Relaxed crystal structures

TlBaI3 (R-3), relaxed in HSEsol:
{"group": "R-3", "cell": {"a": 8.803, "c": 22.328}, "sites": [["Tl", "6c", 0, 0, 0.1432], ["Ba", "6c", 0, 0, 0.3503], ["I", "18f", 0.0164, 0.2991, 0.2481]]}

Ba2AgIO6 (R-3), relaxed in HSEsol:
{"group": "R-3", "cell": {"a": 5.987, "c": 14.278}, "sites": [["I", "3a", 0, 0, 0], ["Ag", "3b", 0, 0, 0.5], ["Ba", "6c", 0, 0, 0.2499], ["O", "18f", 0.192, 0.2895, 0.0754]]}

Ba2SrWO6 (R-3), relaxed in HSEsol:
{"group": "R-3", "cell": {"a": 6.066, "c": 14.442}, "sites": [["W", "3a", 0, 0, 0], ["Sr", "3b", 0, 0, 0.5], ["Ba", "6c", 0, 0, 0.2469], ["O", "18f", 0.2078, 0.2882, 0.0763]]}

Ba2PbWO6 (R-3), relaxed in HSEsol:
{"group": "R-3", "cell": {"a": 6.137, "c": 14.398}, "sites": [["W", "3a", 0, 0, 0], ["Pb", "3b", 0, 0, 0.5], ["Ba", "6c", 0, 0, 0.246], ["O", "18f", 0.2137, 0.2812, 0.0767]]}

Ba2HgWO6 (R-3), relaxed in HSEsol:
{"group": "R-3", "cell": {"a": 5.945, "c": 14.271}, "sites": [["W", "3a", 0, 0, 0], ["Hg", "3b", 0, 0, 0.5], ["Ba", "6c", 0, 0, 0.2497], ["O", "18f", 0.1997, 0.2969, 0.0767]]}

BaPb2WO6 (R-3), relaxed in HSEsol:
{"group": "R-3", "cell": {"a": 6.35, "c": 13.612}, "sites": [["W", "3a", 0, 0, 0], ["Ba", "3b", 0, 0, 0.5], ["Pb", "6c", 0, 0, 0.2259], ["O", "18f", 0.2285, 0.2508, 0.0851]]}

Ba2PtHfO6 (Fm-3m), relaxed in HSEsol:
{"group": "Fm-3m", "cell": {"a": 8.094}, "sites": [["Ba", "8c", 0.25, 0.25, 0.25], ["Pt", "4a", 0, 0, 0], ["Hf", "4b", 0.5, 0.5, 0.5], ["O", "24e", 0.2464, 0, 0]]}

BaPtF6 (R-3), relaxed in HSEsol:
{"group": "R-3", "cell": {"a": 7.349, "c": 7.186}, "sites": [["Pt", "3a", 0, 0, 0], ["Ba", "3b", 0, 0, 0.5], ["F", "18f", 0.0736, 0.231, 0.1664]]}

Ba2HgWO6 (I4/m), relaxed in HSEsol:
{"group": "I4/m", "cell": {"a": 5.848, "c": 8.501}, "sites": [["W", "2a", 0, 0, 0], ["Hg", "2b", 0, 0, 0.5], ["Ba", "4d", 0, 0.5, 0.25], ["O", "4e", 0, 0, 0.2242], ["O", "8h", 0.2722, 0.1788, 0]]}

Ba2HgWO6 (C2), relaxed in HSEsol:
{"group": "C2", "cell": {"a": 11.659, "b": 4.412, "c": 7.751, "beta": 100.71}, "sites": [["Hg", "2a", 0, 0, 0], ["W", "2b", 0, 0.4902, 0.5], ["Ba", "4c", 0.7466, -0.0059, 0.2233], ["O", "4c", 0.8297, -0.0011, 0.9323], ["O", "4c", 0.9638, 0.7139, 0.3095], ["O", "4c", 0.1262, 0.275, 0.4832]]}

Ba2SrWO6 (C2), relaxed in HSEsol:
{"group": "C2", "cell": {"a": 13.406, "b": 4.299, "c": 7.085, "beta": 100.65}, "sites": [["Sr", "2a", 0, 0, 0], ["W", "2b", 0, 0.5097, 0.5], ["Ba", "4c", 0.7567, -0.024, 0.2248], ["O", "4c", 0.8229, -0.0193, 0.9192], ["O", "4c", 0.9653, 0.7306, 0.2862], ["O", "4c", 0.1065, 0.2845, 0.4751]]}
